Relaxed structures from a DFT study of a Si dangling bond (backed by two Si and one O) near the interface of HfSiO4 on Si(001)

They can include metastable forms and reference structures, such as a clean host or a free molecule. Learned potentials proposed many of the starting structures, and made any amorphous part.

A reaction's end (H5Hf19O88Si123, charge +1), relaxed in r2SCAN:
235
Lattice="10.8885 0 0 0 10.8885 0 -1.2979 0.0441 32.6726" pbc="T T T"
O 9.26 1.437 0.128
O 1.222 3.957 0.065
O 3.609 6.818 0.075
Si 4.838 5.771 0.44
Si 0.249 5.227 0.468
Si 8.125 2.511 0.627
Si 7.433 8.668 0.616
Si 5.67 10.302 0.586
Si 10.361 0.361 0.697
Si 2.563 7.923 0.715
Si 2.29 2.906 0.763
Si 9.332 4.191 1.739
Si 6.522 1.286 1.831
Si 6.456 6.884 1.79
Si 3.855 4.166 1.918
Si 3.834 9.534 1.873
Si 9.193 9.588 1.884
Si 1.049 1.429 2.05
Si 1.107 6.743 2.058
Si 7.897 5.507 3.092
Si 2.467 0.015 3.244
Si 5.192 2.713 3.184
Si 10.56 8.187 3.224
Si 7.881 0.035 3.314
Si 10.586 2.859 3.298
Si 5.135 8.157 3.29
Si 2.51 5.448 3.39
Si 6.572 4.112 4.514
Si 3.811 1.397 4.593
Si 9.242 1.443 4.624
Si 9.198 6.831 4.572
Si 1.081 9.539 4.577
Si 6.505 9.543 4.634
Si 1.085 4.118 4.69
Si 3.825 6.841 4.707
Si 10.623 0.045 5.935
Si 5.15 0.036 5.972
Si 2.446 2.725 5.992
Si 7.884 2.786 5.966
Si 5.221 5.446 5.956
Si 10.58 5.502 5.968
Si 2.426 8.212 5.994
Si 7.869 8.178 5.976
Si 6.522 1.408 7.309
Si 3.825 4.108 7.308
Si 9.244 4.13 7.345
Si 1.056 6.85 7.328
Si 9.254 9.565 7.29
Si 1.081 1.371 7.351
Si 6.534 6.814 7.36
Si 3.791 9.573 7.353
Si 7.885 0.029 8.647
Si 2.443 5.478 8.646
Si 2.436 0.029 8.728
Si -0.284 2.753 8.694
Si 5.173 2.76 8.676
Si 7.894 5.47 8.73
Si -0.291 8.215 8.675
Si 5.154 8.191 8.7
Si 3.828 1.412 10.041
Si 9.215 1.382 10.033
Si 1.106 4.126 10.029
Si 3.77 6.827 10.049
Si 6.543 9.562 10.039
Si 6.51 4.104 10.073
Si 9.255 6.864 10.054
Si 1.063 9.538 10.066
Si -0.32 0.016 11.382
Si 5.186 0.047 11.391
Si 7.848 2.71 11.424
Si 2.493 2.791 11.39
Si -0.253 5.5 11.378
Si 5.138 5.481 11.411
Si 2.419 8.176 11.436
Si 7.887 8.202 11.427
Si 1.101 1.388 12.633
Si 9.245 4.126 12.665
Si 3.829 9.567 12.722
Si 3.827 4.131 12.832
Si 1.067 6.817 12.831
Si 6.492 6.842 12.766
Si 9.23 9.569 12.808
Si 6.488 1.365 12.854
Si -0.233 2.765 13.929
Si 2.436 0.049 14.007
Si 7.848 5.41 14.043
Si 5.166 8.256 14.142
Si 5.148 2.754 14.245
Si 2.464 5.484 14.207
Si -0.324 8.186 14.173
Si 7.849 10.875 14.219
Si 9.319 1.46 15.301
Si 1.048 4.046 15.418
Si 9.081 6.833 15.433
Si 1.148 9.579 15.413
Si 3.66 1.387 15.507
Si 3.856 6.879 15.547
Si 6.597 4.085 15.576
Si 6.516 9.506 15.688
Si -0.128 0.212 16.623
Si -0.509 5.309 16.581
Si 5.618 5.883 16.718
Si 8.35 2.98 16.792
Si 2.735 8.528 16.82
Si 4.89 10.799 16.826
Si 2.01 2.461 16.887
Si 7.312 7.554 16.882
O 9.354 4.212 17.256
O 0.897 1.292 17.403
O 3.843 9.645 17.538
H 9.977 10.349 17.633
O 0.312 6.192 17.669
O 5.342 0.833 18.11
O 8.184 2.053 18.097
H 5.245 5.534 18.111
O 2.082 8.198 18.29
O 2.378 3.008 18.367
O 7.614 7.549 18.5
Hf 0.563 7.173 19.306
O 3.129 0.65 19.619
Si 4.762 1.006 19.604
O -0.345 0.46 19.841
O 9.892 8.567 19.774
Hf 8.81 1.736 19.947
Hf 1.493 2.104 19.948
Hf 3.176 9.418 19.86
O 9.79 5.891 20.003
O -0.148 3.26 20.134
O 5.071 2.448 20.238
O 4.122 7.738 20.154
O 7.487 0.394 20.299
O 4.304 5.049 20.251
O 1.907 6.246 20.329
O 1.25 9.233 20.325
Hf 8.227 7.295 20.353
O 8.293 3.646 20.455
Si -0.252 9.851 20.502
O 5.179 10.535 20.459
Si 9.689 4.392 20.713
Si 3.473 6.356 20.751
Si 4.211 3.618 21.003
O 2.672 3.165 21.082
O 7.59 8.992 21.268
Si 6.6 10.36 21.424
O 7.023 6.231 21.655
O 1.354 0.966 21.882
O 3.14 9.77 22.043
O 9.299 1.67 22.119
O -0.641 9.91 22.071
O 9.937 4.729 22.29
O 3.563 6.528 22.339
O 9.272 7.362 22.356
O 4.873 3.884 22.497
O 5.717 9.233 22.582
Si 2.639 0.306 22.694
O 6.882 0.555 22.651
O 3.812 1.355 22.919
Si 7.976 1.661 23.124
Si 9.636 6.028 23.219
Hf 7.323 8.002 23.182
Hf -0.216 0.422 23.29
Hf 6.521 5.051 23.309
Hf 4.101 8.186 23.265
O 7.265 3.087 23.386
O 5.709 6.962 23.881
O 2.051 8 24.019
O 8.224 5.883 24.05
O 1.822 10.909 24.085
Hf 4.588 2.668 24.185
O 0.023 6.17 24.181
O 8.864 0.987 24.356
O 7.807 9.124 24.676
Si 1.317 6.813 24.876
O 5.653 1.264 25.028
O -0.252 10.039 24.967
O 3.991 9.213 25.101
O 5.608 4.383 25.178
O 2.425 5.675 25.224
O 3.024 3.118 25.32
Hf 1.677 9.441 25.652
Hf 8.826 10.317 25.79
Si 2.526 4.386 26.197
O 0.923 7.691 26.183
Si 5.885 1.079 26.591
Si 4.569 9.228 26.6
O 7.427 0.676 26.938
O -1.042 1.136 26.947
O 1.065 4.254 26.926
O 5.671 8.135 27.051
O 5.042 10.687 27.093
Hf 5.688 4.405 27.2
O 5.582 2.474 27.31
O 1.258 10.587 27.273
O 3.576 4.616 27.449
O 3.186 9.009 27.44
O 8.962 9.181 27.417
O 7.603 4.707 27.736
Si 0.218 0.736 27.818
O 1.114 1.996 28.401
Si 5.791 7.658 28.627
Hf 8.412 1.098 28.68
O 5.163 6.163 28.674
Hf 0.585 4.088 28.765
O 9.554 3.194 28.874
Si 8.465 8.901 28.918
O 3.513 0.845 29.037
Si 8.624 4.583 28.981
O 7.365 7.698 29.028
O -0.945 5.598 29.055
O -0.573 0.29 29.197
Hf 3.283 9.728 29.351
O 7.85 10.278 29.496
Si 2.294 1.705 29.568
O 5.233 3.802 29.551
O 1.597 5.71 29.639
O 4.882 8.617 29.566
Hf 3.673 5.045 29.703
O 7.159 2.071 29.767
O -1.089 8.507 29.828
O 2.393 3.307 29.889
O 1.626 8.795 29.869
O 7.713 4.54 30.331
Si 6.535 3.391 30.428
Hf 0.137 6.978 30.396
O 1.614 0.674 30.653
Hf 0.184 10.083 30.747
H 3.063 0.226 31.608
O 3.975 5.38 31.591
O 3.826 10.502 31.633
O -0.981 6.096 31.726
H 6.523 8.358 31.895
O 6.104 3.171 31.962
O 0.437 8.407 32.024
O -1.022 10.786 32.06
H 1.71 2.252 32.347

A reaction's end (H5Hf19O88Si123, charge +1), relaxed in r2SCAN:
235
Lattice="10.8885 0 0 0 10.8885 0 -1.2979 0.0441 32.6726" pbc="T T T"
O 9.21 1.42 0.135
O 3.585 6.812 0.075
O 1.154 3.927 0.164
Si 4.843 5.799 0.384
Si 5.614 10.224 0.433
Si 0.196 5.274 0.454
Si 8.076 2.503 0.62
Si 7.414 8.623 0.6
Si 10.245 0.277 0.657
Si 2.548 7.932 0.712
Si 2.104 2.991 1.07
Si 9.301 4.18 1.722
Si 6.478 1.211 1.76
Si 6.45 6.854 1.792
Si 3.914 4.146 1.873
Si 3.847 9.509 1.856
Si 9.141 9.527 1.903
Si 0.985 1.267 2.036
Si 1.094 6.74 2.049
Si 7.876 5.474 3.097
Si 5.196 2.646 3.156
Si 10.547 8.161 3.233
Si 7.836 0.008 3.288
Si 10.576 2.846 3.263
Si 5.125 8.131 3.279
Si 2.482 10.842 3.251
Si 2.483 5.408 3.36
Si 6.557 4.066 4.5
Si 3.797 1.372 4.585
Si 9.231 1.393 4.591
Si 9.181 6.801 4.571
Si 1.073 9.5 4.583
Si 6.489 9.513 4.63
Si 1.078 4.079 4.679
Si 3.827 6.797 4.685
Si 10.614 0.015 5.926
Si 7.885 2.753 5.944
Si 5.213 5.405 5.946
Si 2.438 2.694 5.988
Si 10.569 5.47 5.957
Si 2.419 8.163 5.982
Si 7.856 8.153 5.971
Si 5.136 10.893 5.964
Si 1.069 1.342 7.344
Si 6.519 1.373 7.295
Si 3.816 4.078 7.304
Si 9.235 4.097 7.335
Si 1.048 6.814 7.322
Si 6.523 6.783 7.349
Si 3.782 9.537 7.342
Si 9.244 9.537 7.284
Si 2.437 5.45 8.644
Si 7.878 10.89 8.643
Si -0.291 2.725 8.689
Si 5.172 2.731 8.665
Si 7.886 5.442 8.72
Si -0.297 8.187 8.667
Si 5.147 8.162 8.693
Si 2.427 10.886 8.717
Si 3.822 1.383 10.03
Si 9.207 1.357 10.028
Si 1.099 4.099 10.025
Si 3.764 6.803 10.045
Si 9.248 6.837 10.047
Si 6.535 9.535 10.034
Si 6.503 4.078 10.067
Si 1.056 9.512 10.06
Si 5.18 0.023 11.385
Si 7.842 2.688 11.42
Si 2.491 2.767 11.383
Si -0.258 5.476 11.372
Si 5.135 5.459 11.407
Si 2.414 8.154 11.432
Si 7.881 8.178 11.422
Si -0.325 10.882 11.378
Si 1.097 1.369 12.63
Si 9.239 4.106 12.662
Si 3.823 9.547 12.72
Si 6.481 1.345 12.848
Si 3.823 4.112 12.828
Si 1.062 6.795 12.827
Si 6.487 6.822 12.766
Si 9.224 9.548 12.802
Si -0.237 2.748 13.929
Si 2.435 0.035 14.004
Si 7.848 5.394 14.044
Si 5.161 8.237 14.143
Si 5.147 2.739 14.24
Si 2.463 5.468 14.206
Si -0.328 8.166 14.167
Si 7.843 10.856 14.213
Si 9.309 1.444 15.297
Si 1.044 4.034 15.417
Si 9.079 6.818 15.435
Si 1.143 9.561 15.401
Si 3.659 1.377 15.504
Si 6.595 4.071 15.576
Si 3.848 6.867 15.555
Si 6.512 9.492 15.686
Si -0.136 0.191 16.61
Si -0.504 5.302 16.59
Si 5.616 5.87 16.718
Si 8.35 2.967 16.796
Si 2.726 8.528 16.825
Si 4.888 10.791 16.827
Si 2.003 2.444 16.884
Si 7.311 7.543 16.888
O 9.355 4.201 17.249
O 0.894 1.271 17.37
O 3.838 9.642 17.523
H 9.977 10.33 17.627
O 0.315 6.181 17.679
O 5.345 0.822 18.11
O 8.187 2.047 18.102
H 5.244 5.511 18.108
O 2.052 8.22 18.284
O 2.362 2.993 18.362
O 7.618 7.547 18.5
Hf 0.564 7.179 19.316
O 3.134 0.656 19.615
Si 4.767 1.013 19.605
O -0.338 0.47 19.839
O 9.892 8.579 19.777
Hf 3.175 9.431 19.892
Hf 8.817 1.743 19.961
Hf 1.498 2.114 19.974
O 9.791 5.902 20.012
O -0.137 3.276 20.147
O 4.141 7.749 20.074
O 5.072 2.463 20.222
O 4.314 5.065 20.247
O 7.489 0.409 20.313
O 1.928 6.274 20.334
O 1.25 9.234 20.342
Hf 8.225 7.31 20.366
O 8.301 3.657 20.458
Si -0.25 9.861 20.509
O 5.182 10.553 20.477
Si 9.695 4.405 20.725
Si 3.503 6.392 20.731
Si 4.223 3.636 21
O 2.683 3.184 21.085
O 7.579 9.006 21.278
Si 6.601 10.38 21.446
O 7.021 6.249 21.66
O 1.37 0.968 21.88
O 9.309 1.686 22.117
O 3.152 9.772 22.052
O -0.646 9.927 22.074
O 9.945 4.748 22.301
O 3.62 6.604 22.312
O 9.275 7.378 22.354
O 4.885 3.898 22.492
O 5.719 9.26 22.616
Si 2.65 0.311 22.703
O 6.893 0.579 22.667
O 3.827 1.361 22.912
Si 7.994 1.685 23.13
Si 9.645 6.051 23.227
Hf 7.332 8.022 23.201
Hf -0.201 0.425 23.308
Hf 6.527 5.067 23.314
Hf 4.118 8.214 23.336
O 7.28 3.111 23.389
O 5.722 6.984 23.915
O 2.071 8.019 24.03
O 1.831 0.032 24.089
O 8.23 5.907 24.054
Hf 4.594 2.675 24.182
O 0.027 6.21 24.191
O 8.885 1.021 24.363
O 7.83 9.153 24.674
Si 1.328 6.844 24.889
O -0.248 10.051 24.961
O 5.645 1.28 25.052
O 5.611 4.402 25.163
O 2.431 5.691 25.215
O 3.96 9.265 25.182
O 3.029 3.135 25.306
Hf 1.718 9.469 25.704
Hf 8.844 10.347 25.794
Si 2.526 4.399 26.184
O 0.95 7.712 26.206
Si 5.884 1.111 26.617
Si 4.518 9.304 26.704
O 7.423 0.684 26.947
O 1.063 4.268 26.905
O -1.061 1.206 26.973
O 5.676 8.228 27.063
Hf 5.709 4.447 27.181
O 1.264 10.737 27.169
O 5.004 10.774 27.171
O 5.617 2.521 27.323
O 3.575 4.627 27.439
O 9.001 9.21 27.41
O 3.164 9.084 27.555
O 7.62 4.745 27.72
Si 0.227 0.815 27.816
O 1.085 2.061 28.476
O 5.205 6.166 28.596
Si 5.834 7.669 28.602
Hf 8.417 1.115 28.682
Hf 0.583 4.153 28.751
O 9.56 3.254 28.89
Si 8.492 8.921 28.903
Si 8.63 4.639 28.976
O -0.943 5.661 29.049
O 7.416 7.692 28.982
O -0.555 0.283 29.175
O 3.381 0.871 29.215
O 7.849 10.289 29.477
O 5.221 3.833 29.56
Hf 3.671 5.095 29.641
O 1.615 5.81 29.588
O 4.955 8.556 29.611
Hf 3.398 9.773 29.623
Si 2.196 1.782 29.733
O 7.173 2.104 29.779
O -1.075 8.543 29.829
O 2.348 3.414 29.923
O 1.625 8.919 29.928
O 7.702 4.591 30.32
Si 6.537 3.43 30.415
Hf 0.159 7.058 30.378
Hf 0.217 10.19 30.781
O 1.387 0.959 30.881
O 3.989 5.427 31.551
O 3.804 10.26 31.57
O -0.935 6.08 31.703
H 6.57 8.264 31.915
H 3.779 2.558 31.997
O 6.114 3.219 31.959
O 0.42 8.438 32.046
O -1.163 10.695 32.034
H 3.371 1.949 32.127

A reaction's end (H5Hf19O88Si123, charge +1), relaxed in r2SCAN:
235
Lattice="10.8885 0 0 0 10.8885 0 -1.2979 0.0441 32.6726" pbc="T T T"
O 3.559 6.79 0.033
O 9.234 1.417 0.118
O 1.206 3.913 0.079
Si 4.813 5.773 0.418
Si 5.628 10.214 0.445
Si 0.235 5.196 0.452
Si 8.091 2.484 0.622
Si 7.436 8.63 0.621
Si 10.325 0.327 0.677
Si 2.53 7.895 0.727
Si 2.26 2.882 0.818
Si 9.312 4.162 1.726
Si 6.47 1.222 1.755
Si 6.442 6.858 1.784
Si 3.828 9.509 1.838
Si 3.853 4.154 1.913
Si 9.181 9.555 1.886
Si 1.019 1.371 2.05
Si 1.082 6.705 2.056
Si 7.877 5.473 3.084
Si 5.191 2.671 3.151
Si 10.55 8.161 3.224
Si 2.462 10.861 3.231
Si 7.845 0.015 3.277
Si 10.568 2.829 3.286
Si 5.112 8.135 3.273
Si 2.495 5.423 3.387
Si 6.557 4.075 4.5
Si 3.797 1.374 4.572
Si 9.213 1.412 4.603
Si 9.178 6.806 4.562
Si 1.073 9.509 4.574
Si 6.488 9.521 4.615
Si 1.071 4.086 4.681
Si 3.813 6.82 4.699
Si 10.605 0.022 5.918
Si 5.209 5.419 5.942
Si 5.137 0.015 5.957
Si 2.436 2.698 5.981
Si 7.871 2.76 5.957
Si 10.567 5.479 5.956
Si 2.417 8.188 5.993
Si 7.853 8.159 5.962
Si 1.066 1.348 7.338
Si 6.508 1.385 7.301
Si 3.813 4.085 7.299
Si 9.232 4.108 7.335
Si 1.043 6.827 7.321
Si 6.521 6.793 7.347
Si 9.24 9.544 7.279
Si 3.781 9.555 7.345
Si 2.435 5.459 8.639
Si 7.875 10.899 8.64
Si 2.425 0.012 8.719
Si -0.292 2.735 8.686
Si 5.163 2.741 8.669
Si 7.885 5.454 8.72
Si -0.301 8.197 8.667
Si 5.146 8.173 8.691
Si 3.817 1.396 10.036
Si 9.207 1.367 10.025
Si 1.098 4.109 10.023
Si 3.762 6.812 10.042
Si 9.245 6.848 10.049
Si 6.535 9.545 10.034
Si 6.502 4.088 10.065
Si 1.054 9.523 10.059
Si 5.179 0.034 11.386
Si 7.842 2.699 11.418
Si 2.486 2.779 11.388
Si -0.259 5.486 11.373
Si 5.134 5.469 11.406
Si 2.413 8.164 11.43
Si 7.881 8.19 11.424
Si -0.325 10.893 11.378
Si 1.093 1.38 12.633
Si 9.239 4.114 12.663
Si 3.822 9.556 12.719
Si 6.483 1.355 12.849
Si 3.823 4.123 12.829
Si 1.062 6.807 12.827
Si 6.487 6.831 12.765
Si 9.225 9.56 12.804
Si -0.239 2.758 13.934
Si 2.434 0.044 14.004
Si 7.849 5.404 14.044
Si 5.162 8.248 14.141
Si 5.149 2.749 14.242
Si 2.464 5.479 14.206
Si -0.326 8.18 14.169
Si 7.846 10.869 14.217
Si 9.312 1.454 15.31
Si 1.046 4.045 15.418
Si 9.083 6.829 15.434
Si 1.145 9.575 15.409
Si 3.661 1.385 15.505
Si 6.597 4.082 15.578
Si 3.853 6.875 15.553
Si 6.514 9.5 15.685
Si -0.128 0.206 16.624
Si -0.503 5.312 16.59
Si 5.621 5.882 16.72
Si 8.351 2.982 16.801
Si 2.733 8.533 16.82
Si 4.892 10.798 16.825
Si 2.01 2.458 16.884
Si 7.316 7.553 16.886
O 9.357 4.215 17.259
O 0.9 1.288 17.397
O 3.841 9.65 17.536
H 9.987 10.345 17.645
O 0.314 6.191 17.687
O 5.354 0.826 18.111
O 8.188 2.073 18.12
H 5.25 5.528 18.112
O 2.071 8.218 18.29
O 2.376 3.01 18.364
O 7.626 7.558 18.504
Hf 0.571 7.19 19.315
O 3.143 0.664 19.621
Si 4.776 1.02 19.603
O 9.901 8.59 19.79
O -0.334 0.486 19.855
Hf 3.183 9.434 19.863
Hf 8.823 1.765 19.967
Hf 1.504 2.118 19.956
O 9.799 5.914 20.022
O -0.134 3.283 20.149
O 4.145 7.758 20.103
O 5.082 2.473 20.215
O 4.311 5.077 20.242
O 7.503 0.421 20.32
O 1.925 6.286 20.349
O 1.26 9.257 20.334
Hf 8.238 7.323 20.359
O 8.309 3.675 20.49
Si -0.24 9.876 20.516
O 5.194 10.561 20.478
Si 9.71 4.418 20.737
Si 3.5 6.397 20.742
Si 4.225 3.643 20.985
O 2.689 3.184 21.079
O 7.592 9.014 21.281
Si 6.613 10.387 21.442
O 7.03 6.265 21.665
O 1.38 0.978 21.889
O 9.316 1.703 22.14
O 3.158 9.77 22.052
O -0.627 9.939 22.085
O 9.977 4.76 22.31
O 3.619 6.593 22.327
O 9.284 7.386 22.373
O 4.899 3.907 22.473
O 5.73 9.264 22.617
Si 2.664 0.312 22.699
O 6.909 0.571 22.674
O 3.855 1.35 22.897
Si 7.996 1.685 23.146
Si 9.658 6.056 23.24
Hf 7.341 8.033 23.199
Hf -0.182 0.444 23.309
Hf 6.526 5.092 23.3
Hf 4.115 8.223 23.32
O 7.238 3.091 23.414
O 5.732 6.989 23.91
O 2.071 8.025 24.042
O 1.855 0.039 24.094
Hf 4.664 2.653 24.141
O 8.238 5.889 24.055
O 0.032 6.212 24.222
O 8.895 1.024 24.379
O 7.859 9.15 24.684
Si 1.336 6.853 24.909
O 5.698 1.255 25.032
O -0.217 10.073 24.981
O 5.603 4.41 25.163
O 3.959 9.252 25.177
O 3.078 3.13 25.255
O 2.446 5.705 25.255
Hf 1.738 9.485 25.716
Hf 8.871 10.347 25.793
Si 2.52 4.355 26.143
O 0.963 7.727 26.225
Si 5.924 1.079 26.595
Si 4.524 9.275 26.697
O 1.006 4.173 26.761
O 7.473 0.694 26.948
O -1.001 1.25 27.005
O 5.654 8.161 27.043
O 5.092 10.713 27.129
Hf 5.675 4.399 27.157
O 1.326 10.796 27.19
O 5.611 2.48 27.303
O 9.02 9.199 27.411
O 3.491 4.52 27.486
O 3.17 9.078 27.552
O 7.573 4.74 27.685
Si 0.273 0.842 27.857
O 1.176 2.1 28.59
Hf 0.457 4.149 28.585
O 5.181 6.127 28.579
Si 5.823 7.632 28.582
Hf 8.44 1.076 28.696
O 9.501 3.24 28.838
Si 8.573 4.633 28.943
Si 8.496 8.869 28.89
O -0.984 5.645 28.959
O 7.405 7.651 28.951
O 3.506 0.735 29.084
O -0.524 0.287 29.189
O 5.237 3.798 29.536
O 7.884 10.239 29.489
Hf 3.74 5.08 29.648
O 1.579 5.511 29.614
O 4.927 8.48 29.603
Si 2.327 1.554 29.714
Hf 3.353 9.662 29.681
O 7.18 2.07 29.769
O -1.078 8.447 29.815
O 1.614 8.658 29.943
O 2.662 3.077 30.332
O 7.679 4.573 30.298
Si 6.54 3.384 30.419
Hf 0.185 6.961 30.402
O 1.573 0.559 30.725
Hf 0.156 10.021 30.765
H 2.513 3.103 31.303
O 3.944 5.395 31.548
O 3.867 10.195 31.557
O -0.95 6.025 31.682
O 6.101 3.179 31.949
H 6.563 8.276 31.923
O -1.081 10.758 32.026
O 0.353 8.367 32.062
H 1.689 2.217 32.396

A reaction's end (H5Hf19O88Si123, charge +1), relaxed in r2SCAN:
235
Lattice="10.8885 0 0 0 10.8885 0 -1.2979 0.0441 32.6726" pbc="T T T"
O 9.212 1.421 0.134
O 3.588 6.812 0.076
O 1.158 3.928 0.165
Si 4.846 5.8 0.384
Si 5.618 10.225 0.434
Si 0.199 5.275 0.454
Si 8.079 2.503 0.62
Si 7.417 8.623 0.601
Si 10.248 0.278 0.657
Si 2.551 7.932 0.713
Si 2.107 2.992 1.071
Si 9.304 4.18 1.722
Si 6.482 1.211 1.761
Si 6.452 6.855 1.792
Si 3.918 4.146 1.873
Si 3.85 9.509 1.856
Si 9.145 9.528 1.904
Si 0.988 1.268 2.037
Si 1.097 6.741 2.05
Si 7.879 5.474 3.098
Si 5.199 2.647 3.156
Si 10.55 8.162 3.234
Si 7.839 0.009 3.289
Si 10.579 2.846 3.263
Si 5.127 8.131 3.279
Si 2.485 10.843 3.251
Si 2.486 5.408 3.36
Si 6.559 4.067 4.501
Si 3.799 1.373 4.585
Si 9.234 1.394 4.591
Si 9.184 6.802 4.571
Si 1.075 9.501 4.583
Si 6.491 9.514 4.63
Si 1.081 4.079 4.679
Si 3.83 6.797 4.685
Si 10.617 0.016 5.927
Si 7.888 2.754 5.945
Si 5.216 5.406 5.947
Si 2.44 2.695 5.988
Si 10.571 5.47 5.958
Si 2.422 8.163 5.982
Si 7.859 8.154 5.972
Si 5.139 10.894 5.965
Si 1.072 1.343 7.344
Si 6.521 1.374 7.295
Si 3.818 4.079 7.305
Si 9.238 4.098 7.335
Si 1.05 6.814 7.322
Si 6.526 6.784 7.35
Si 3.784 9.538 7.342
Si 9.247 9.537 7.285
Si 2.44 5.451 8.644
Si 7.881 10.89 8.643
Si -0.289 2.726 8.69
Si 5.175 2.732 8.665
Si 7.888 5.443 8.721
Si -0.294 8.188 8.668
Si 5.15 8.162 8.693
Si 2.429 10.886 8.717
Si 3.825 1.384 10.031
Si 9.21 1.358 10.029
Si 1.102 4.099 10.025
Si 3.767 6.804 10.045
Si 9.25 6.838 10.047
Si 6.538 9.536 10.034
Si 6.506 4.079 10.067
Si 1.058 9.513 10.061
Si 5.183 0.024 11.386
Si 7.845 2.689 11.42
Si 2.493 2.768 11.384
Si -0.255 5.477 11.373
Si 5.138 5.46 11.408
Si 2.416 8.155 11.433
Si 7.884 8.179 11.422
Si -0.322 10.883 11.379
Si 1.099 1.371 12.63
Si 9.241 4.107 12.663
Si 3.826 9.548 12.72
Si 6.484 1.346 12.848
Si 3.826 4.113 12.828
Si 1.065 6.796 12.827
Si 6.49 6.823 12.767
Si 9.227 9.549 12.803
Si -0.234 2.749 13.929
Si 2.438 0.036 14.004
Si 7.851 5.395 14.044
Si 5.163 8.239 14.143
Si 5.15 2.74 14.241
Si 2.466 5.469 14.206
Si -0.325 8.167 14.167
Si 7.845 10.857 14.213
Si 9.312 1.445 15.297
Si 1.047 4.035 15.417
Si 9.082 6.819 15.435
Si 1.146 9.562 15.401
Si 3.662 1.378 15.504
Si 6.598 4.072 15.576
Si 3.851 6.868 15.555
Si 6.514 9.493 15.687
Si -0.133 0.192 16.61
Si -0.501 5.303 16.59
Si 5.619 5.872 16.718
Si 8.352 2.968 16.796
Si 2.729 8.529 16.825
Si 4.891 10.792 16.827
Si 2.006 2.446 16.884
Si 7.314 7.544 16.889
O 9.358 4.202 17.25
O 0.897 1.272 17.37
O 3.841 9.643 17.523
H 9.98 10.331 17.628
O 0.318 6.182 17.68
O 5.349 0.823 18.11
O 8.19 2.048 18.103
H 5.247 5.512 18.109
O 2.056 8.221 18.285
O 2.366 2.994 18.362
O 7.621 7.548 18.501
Hf 0.567 7.18 19.317
O 3.137 0.657 19.616
Si 4.771 1.014 19.606
O -0.334 0.471 19.84
O 9.896 8.581 19.777
Hf 3.179 9.432 19.892
Hf 8.821 1.745 19.961
Hf 1.502 2.115 19.974
O 9.795 5.904 20.012
O -0.134 3.277 20.147
O 4.144 7.75 20.075
O 5.076 2.465 20.223
O 4.318 5.067 20.247
O 7.493 0.411 20.313
O 1.931 6.275 20.335
O 1.253 9.236 20.343
Hf 8.228 7.312 20.366
O 8.305 3.659 20.459
Si -0.247 9.862 20.51
O 5.186 10.554 20.478
Si 9.699 4.407 20.726
Si 3.507 6.393 20.732
Si 4.227 3.637 21
O 2.686 3.185 21.086
O 7.583 9.007 21.278
Si 6.605 10.382 21.447
O 7.025 6.25 21.66
O 1.373 0.969 21.88
O 9.313 1.687 22.118
O 3.156 9.774 22.052
O -0.642 9.928 22.074
O 9.949 4.749 22.301
O 3.623 6.605 22.312
O 9.278 7.379 22.354
O 4.889 3.899 22.492
O 5.723 9.262 22.616
Si 2.654 0.313 22.704
O 6.897 0.581 22.667
O 3.831 1.362 22.913
Si 7.998 1.687 23.131
Si 9.648 6.053 23.227
Hf 7.335 8.023 23.201
Hf -0.197 0.426 23.308
Hf 6.531 5.069 23.314
Hf 4.122 8.216 23.336
O 7.284 3.112 23.389
O 5.726 6.985 23.915
O 2.075 8.02 24.03
O 1.835 0.034 24.09
O 8.233 5.909 24.054
Hf 4.598 2.676 24.183
O 0.03 6.212 24.192
O 8.889 1.022 24.363
O 7.833 9.155 24.675
Si 1.331 6.845 24.889
O -0.244 10.052 24.961
O 5.649 1.281 25.052
O 5.615 4.404 25.163
O 2.434 5.692 25.214
O 3.963 9.266 25.183
O 3.034 3.136 25.306
Hf 1.722 9.47 25.705
Hf 8.848 10.349 25.794
Si 2.53 4.4 26.184
O 0.955 7.713 26.206
Si 5.888 1.113 26.617
Si 4.521 9.306 26.705
O 7.427 0.685 26.948
O 1.067 4.269 26.906
O -1.057 1.208 26.973
O 5.68 8.229 27.063
Hf 5.713 4.448 27.18
O 1.267 10.738 27.17
O 5.007 10.775 27.171
O 5.621 2.522 27.322
O 3.579 4.629 27.439
O 9.005 9.212 27.41
O 3.168 9.086 27.556
O 7.624 4.746 27.72
Si 0.23 0.816 27.816
O 1.089 2.062 28.476
O 5.208 6.168 28.597
Si 5.838 7.671 28.603
Hf 8.421 1.116 28.683
Hf 0.587 4.154 28.752
O 9.563 3.255 28.89
Si 8.496 8.922 28.903
Si 8.634 4.64 28.976
O 7.42 7.693 28.982
O -0.939 5.662 29.05
O -0.551 0.284 29.176
O 3.385 0.873 29.215
O 7.853 10.29 29.477
O 5.225 3.834 29.56
Hf 3.675 5.096 29.641
O 1.618 5.811 29.588
O 4.959 8.558 29.611
Hf 3.402 9.774 29.624
Si 2.2 1.784 29.733
O 7.176 2.105 29.78
O -1.071 8.544 29.829
O 2.352 3.416 29.922
O 1.629 8.921 29.929
O 7.706 4.592 30.32
Si 6.54 3.431 30.415
Hf 0.163 7.058 30.379
Hf 0.221 10.191 30.781
O 1.391 0.96 30.881
O 3.992 5.429 31.55
O 3.808 10.261 31.57
O -0.931 6.081 31.703
H 6.574 8.263 31.916
H 3.783 2.548 31.992
O 6.117 3.22 31.959
O 0.423 8.438 32.046
O -1.159 10.696 32.034
H 3.373 1.938 32.113
